Relaxed structures: P42/m La2Pd2O5(100) on Fd-3m Si(111)

2 cells of La2Pd2O5(100) on 6 of Si(111), with [010] along [1-21]; the film is strained by +2.7% and −0.4% in the plane and −1.0% along its normal. The learned potential PET-MAD placed the film on the substrate, for up to three pairs of terminations. DFT then relaxed up to 6 Å on each side of the interface, with the rest of the substrate held and the rest of the film rigid, and the same atoms of each slab alone.

The interface (6 H, 32 La, 80 O, 32 Pd and 96 Si atoms), relaxed in r2SCAN+rVV10:
246
Lattice="0 6.6516 0 -11.5209 0 0 0 0 67.2" pbc="T T F"
H -11.509 0.006 7.508
H -7.669 0.006 7.508
H -3.829 0.006 7.508
H -9.589 3.332 7.508
H -5.749 3.332 7.508
H -1.909 3.332 7.508
Si -11.512 0.004 9.002
Si -7.672 0.004 9.002
Si -3.832 0.004 9.002
Si -9.592 3.33 9.002
Si -5.752 3.33 9.002
Si -1.911 3.33 9.002
Si -9.593 1.111 9.758
Si -5.753 1.111 9.758
Si -1.913 1.111 9.758
Si -11.513 4.437 9.758
Si -7.673 4.437 9.758
Si -3.833 4.437 9.758
Si -9.591 1.112 12.107
Si -5.751 1.112 12.107
Si -1.911 1.112 12.107
Si -11.512 4.438 12.107
Si -7.671 4.438 12.107
Si -3.831 4.438 12.107
Si -11.511 2.22 12.886
Si -7.671 2.22 12.886
Si -3.831 2.22 12.886
Si -9.591 5.546 12.886
Si -5.751 5.546 12.886
Si -1.911 5.546 12.886
Si -7.681 2.217 15.233
Si -3.84 2.217 15.233
Si 0 2.217 15.233
Si -9.601 5.543 15.233
Si -5.76 5.543 15.233
Si -1.92 5.543 15.233
Si -7.681 0 16.017
Si -3.84 0 16.017
Si 0 0 16.017
Si -9.601 3.326 16.017
Si -5.76 3.326 16.017
Si -1.92 3.326 16.017
Si -7.681 0 18.369
Si -3.84 0 18.369
Si 0 0 18.369
Si -9.601 3.326 18.369
Si -5.76 3.326 18.369
Si -1.92 3.326 18.369
Si -9.601 1.109 19.153
Si -5.76 1.109 19.153
Si -1.92 1.109 19.153
Si -7.681 4.434 19.153
Si -3.84 4.434 19.153
Si 0 4.434 19.153
Si -9.601 1.109 21.504
Si -5.76 1.109 21.504
Si -1.92 1.109 21.504
Si -7.681 4.434 21.504
Si -3.84 4.434 21.504
Si 0 4.434 21.504
Si -7.681 2.217 22.288
Si -3.84 2.217 22.288
Si 0 2.217 22.288
Si -9.601 5.543 22.288
Si -5.76 5.543 22.288
Si -1.92 5.543 22.288
Si -7.681 2.217 24.64
Si -3.84 2.217 24.64
Si 0 2.217 24.64
Si -9.601 5.543 24.64
Si -5.76 5.543 24.64
Si -1.92 5.543 24.64
Si -7.681 0 25.424
Si -3.84 0 25.424
Si 0 0 25.424
Si -9.601 3.326 25.424
Si -5.76 3.326 25.424
Si -1.92 3.326 25.424
Si -7.711 0.003 27.807
Si -0.004 0.005 27.786
Si -9.617 3.323 27.778
Si -5.756 3.348 27.777
Si -1.928 3.329 27.778
Si -3.83 6.633 27.77
Si -5.749 1.112 28.472
Si -1.931 1.115 28.538
Si -9.63 1.131 28.62
Si -7.691 4.421 28.566
Si -3.843 4.436 28.611
Si -0.009 4.435 28.551
Si -5.65 1.125 30.804
Si -1.981 1.093 30.873
Si -11.516 4.483 30.913
Si -9.644 1.112 31.007
Si -3.733 4.337 31.033
Si -7.696 4.351 30.958
Si -5.714 5.48 31.21
Si -7.595 2.086 31.706
Si -0.149 2.289 31.744
Si -9.567 5.512 31.689
Si -1.889 5.579 31.759
Si -3.813 2.149 31.922
O -7.339 1.9 33.329
O -0.441 2.249 33.381
La -11.211 0.064 34.127
La -5.497 0.263 34.157
O -3.966 4.951 34.744
O -6.819 5.006 34.77
La -2.337 3.02 34.914
O -9.721 4.932 34.854
O -1.062 4.96 34.877
La -8.238 3.087 35.155
Pd -2.564 6.263 35.427
Pd -8.294 6.269 35.459
O -9.726 0.981 35.941
O -3.977 0.992 35.917
O -6.884 0.993 36.026
O -1.156 0.975 35.986
Pd -5.371 4.311 36.048
Pd -11.143 4.273 36.149
Pd -11.181 0.252 37.256
Pd -5.404 0.255 37.269
O -9.614 3.562 37.338
O -6.904 3.599 37.27
O -3.885 3.587 37.258
O -1.18 3.56 37.291
Pd -8.269 4.958 37.944
Pd -2.531 4.952 37.909
La -8.296 1.526 38.248
La -2.534 1.565 38.2
O -9.788 6.224 38.609
O -6.772 6.227 38.626
O -4.018 6.227 38.599
O -1.032 6.226 38.604
La -11.17 4.011 39.247
La -5.41 4.011 39.247
O -9.73 2.266 39.961
O -6.851 2.268 39.961
O -3.97 2.266 39.961
O -1.091 2.268 39.961
La -11.172 0.523 40.675
La -5.412 0.523 40.675
O -9.776 4.967 41.291
O -6.808 4.968 41.294
O -4.015 4.967 41.291
O -1.048 4.968 41.294
La -8.292 2.991 41.696
La -2.531 2.991 41.696
Pd -8.293 6.226 42.004
Pd -2.533 6.226 42.004
O -9.687 0.926 42.642
O -6.899 0.923 42.646
O -3.926 0.926 42.642
O -1.139 0.923 42.646
Pd -11.171 4.324 42.639
Pd -5.411 4.324 42.639
Pd -11.172 0.208 43.895
Pd -5.411 0.208 43.895
O -9.683 3.607 43.888
O -6.896 3.609 43.894
O -3.922 3.607 43.888
O -1.135 3.609 43.894
Pd -8.29 4.96 44.529
Pd -2.53 4.96 44.529
La -8.291 1.542 44.839
La -2.53 1.542 44.839
O -9.774 6.218 45.239
O -6.807 6.218 45.244
O -4.014 6.218 45.239
O -1.047 6.218 45.244
La -11.17 4.011 45.86
La -5.41 4.011 45.86
O -9.73 2.266 46.574
O -6.851 2.268 46.574
O -3.97 2.266 46.574
O -1.091 2.268 46.574
La -11.172 0.523 47.288
La -5.412 0.523 47.288
O -9.776 4.967 47.904
O -6.808 4.968 47.907
O -4.015 4.967 47.904
O -1.048 4.968 47.907
La -8.292 2.991 48.309
La -2.531 2.991 48.309
Pd -8.293 6.226 48.617
Pd -2.533 6.226 48.617
O -9.687 0.926 49.255
O -6.899 0.923 49.259
O -3.926 0.926 49.255
O -1.139 0.923 49.259
Pd -11.171 4.324 49.252
Pd -5.411 4.324 49.252
Pd -11.172 0.208 50.508
Pd -5.411 0.208 50.508
O -9.683 3.607 50.501
O -6.896 3.609 50.507
O -3.922 3.607 50.501
O -1.135 3.609 50.507
Pd -8.29 4.96 51.142
Pd -2.53 4.96 51.142
La -8.291 1.542 51.452
La -2.53 1.542 51.452
O -9.774 6.218 51.852
O -6.807 6.218 51.857
O -4.014 6.218 51.852
O -1.047 6.218 51.857
La -11.17 4.011 52.473
La -5.41 4.011 52.473
O -9.73 2.266 53.187
O -6.851 2.268 53.187
O -3.97 2.266 53.187
O -1.091 2.268 53.187
La -11.172 0.523 53.901
La -5.412 0.523 53.901
O -9.794 4.986 54.491
O -6.827 4.984 54.514
O -4.034 4.986 54.491
O -1.067 4.984 54.514
La -8.284 2.986 54.922
La -2.524 2.986 54.922
Pd -8.317 6.245 55.216
Pd -2.557 6.245 55.216
Pd -11.175 4.313 55.822
Pd -5.414 4.313 55.822
O -9.71 0.928 55.91
O -6.934 0.926 55.872
O -3.949 0.928 55.91
O -1.174 0.926 55.872
O -9.66 3.61 57.018
O -3.899 3.61 57.018
Pd -11.236 0.213 57.124
Pd -5.476 0.213 57.124
O -6.842 3.583 57.154
O -1.082 3.583 57.154
Pd -8.256 4.952 57.682
Pd -2.495 4.952 57.682
La -8.5 1.528 58.153
La -2.739 1.528 58.153
O -9.777 6.146 58.384
O -4.016 6.146 58.384
O -6.88 6.229 58.436
O -1.119 6.229 58.436
La -11 4.165 58.938
La -5.24 4.165 58.938
O -9.678 2.619 59.648
O -3.918 2.619 59.648

The strained slab of P42/m La2Pd2O5(100) alone (32 La, 80 O and 32 Pd atoms), relaxed in r2SCAN+rVV10:
144
Lattice="0 6.6516 0 -11.5209 0 0 0 0 40.32" pbc="T T F"
O -6.884 1.95 7.093
O -1.123 1.95 7.093
La -11.349 0.35 7.77
La -5.588 0.35 7.77
O -9.702 4.955 8.295
O -6.803 5.046 8.349
O -3.942 4.955 8.295
O -1.043 5.046 8.349
La -8.065 3.029 8.607
La -2.305 3.03 8.607
Pd -8.33 6.253 9.037
Pd -2.57 6.253 9.037
O -9.748 0.972 9.543
O -3.987 0.972 9.543
Pd -11.104 4.338 9.623
Pd -5.343 4.338 9.623
O -6.921 0.944 9.7
O -1.161 0.944 9.7
O -6.878 3.619 10.837
O -1.117 3.619 10.837
Pd -11.167 0.231 10.894
Pd -5.406 0.231 10.894
O -9.637 3.609 10.868
O -3.877 3.609 10.868
Pd -8.265 4.965 11.507
Pd -2.505 4.965 11.507
La -8.3 1.564 11.807
La -2.539 1.564 11.807
O -9.758 6.224 12.214
O -6.779 6.221 12.234
O -3.997 6.224 12.214
O -1.019 6.221 12.234
La -11.168 4.022 12.834
La -5.407 4.022 12.834
O -9.728 2.277 13.547
O -6.849 2.278 13.547
O -3.968 2.277 13.547
O -1.088 2.278 13.547
La -11.17 0.533 14.261
La -5.41 0.533 14.261
O -9.773 4.978 14.877
O -6.806 4.979 14.881
O -4.013 4.978 14.877
O -1.045 4.979 14.881
La -8.289 3.002 15.283
La -2.529 3.002 15.283
Pd -8.29 6.237 15.59
Pd -2.53 6.237 15.59
O -9.684 0.937 16.228
O -6.897 0.933 16.233
O -3.924 0.937 16.228
O -1.137 0.933 16.233
Pd -11.169 4.335 16.225
Pd -5.408 4.335 16.225
Pd -11.169 0.218 17.482
Pd -5.409 0.218 17.482
O -9.68 3.617 17.474
O -6.893 3.62 17.48
O -3.92 3.617 17.474
O -1.133 3.62 17.48
Pd -8.288 4.97 18.116
Pd -2.528 4.97 18.116
La -8.288 1.553 18.425
La -2.528 1.553 18.425
O -9.771 6.228 18.826
O -6.805 6.229 18.83
O -4.011 6.228 18.826
O -1.044 6.229 18.83
La -11.168 4.022 19.447
La -5.407 4.022 19.447
O -9.728 2.277 20.16
O -6.849 2.278 20.16
O -3.968 2.277 20.16
O -1.088 2.278 20.16
La -11.17 0.533 20.874
La -5.41 0.533 20.874
O -9.773 4.978 21.49
O -6.806 4.979 21.494
O -4.013 4.978 21.49
O -1.045 4.979 21.494
La -8.289 3.002 21.896
La -2.529 3.002 21.896
Pd -8.29 6.237 22.203
Pd -2.53 6.237 22.203
O -9.684 0.937 22.841
O -6.897 0.933 22.846
O -3.924 0.937 22.841
O -1.137 0.933 22.846
Pd -11.169 4.335 22.838
Pd -5.408 4.335 22.838
Pd -11.169 0.218 24.095
Pd -5.409 0.218 24.095
O -9.68 3.617 24.087
O -6.893 3.62 24.093
O -3.92 3.617 24.087
O -1.133 3.62 24.093
Pd -8.288 4.97 24.729
Pd -2.528 4.97 24.729
La -8.288 1.553 25.039
La -2.528 1.553 25.039
O -9.771 6.228 25.439
O -6.805 6.229 25.443
O -4.011 6.228 25.439
O -1.044 6.229 25.443
La -11.168 4.022 26.06
La -5.407 4.022 26.06
O -9.728 2.277 26.773
O -6.849 2.278 26.773
O -3.968 2.277 26.773
O -1.088 2.278 26.773
La -11.17 0.533 27.487
La -5.41 0.533 27.487
O -9.792 4.997 28.077
O -6.825 4.995 28.101
O -4.032 4.997 28.077
O -1.065 4.995 28.101
La -8.281 2.996 28.508
La -2.521 2.996 28.508
Pd -8.315 6.256 28.802
Pd -2.554 6.256 28.802
Pd -11.172 4.324 29.409
Pd -5.412 4.324 29.409
O -9.707 0.938 29.496
O -6.932 0.937 29.458
O -3.947 0.938 29.496
O -1.171 0.937 29.458
O -9.657 3.621 30.604
O -3.897 3.621 30.604
Pd -11.233 0.223 30.711
Pd -5.473 0.223 30.711
O -6.84 3.594 30.741
O -1.079 3.594 30.741
Pd -8.253 4.963 31.268
Pd -2.493 4.963 31.268
La -8.497 1.539 31.739
La -2.737 1.539 31.739
O -9.774 6.157 31.97
O -6.877 6.24 32.023
O -4.014 6.157 31.97
O -1.117 6.24 32.023
La -10.998 4.175 32.524
La -5.237 4.175 32.524
O -9.676 2.629 33.234
O -3.915 2.629 33.234
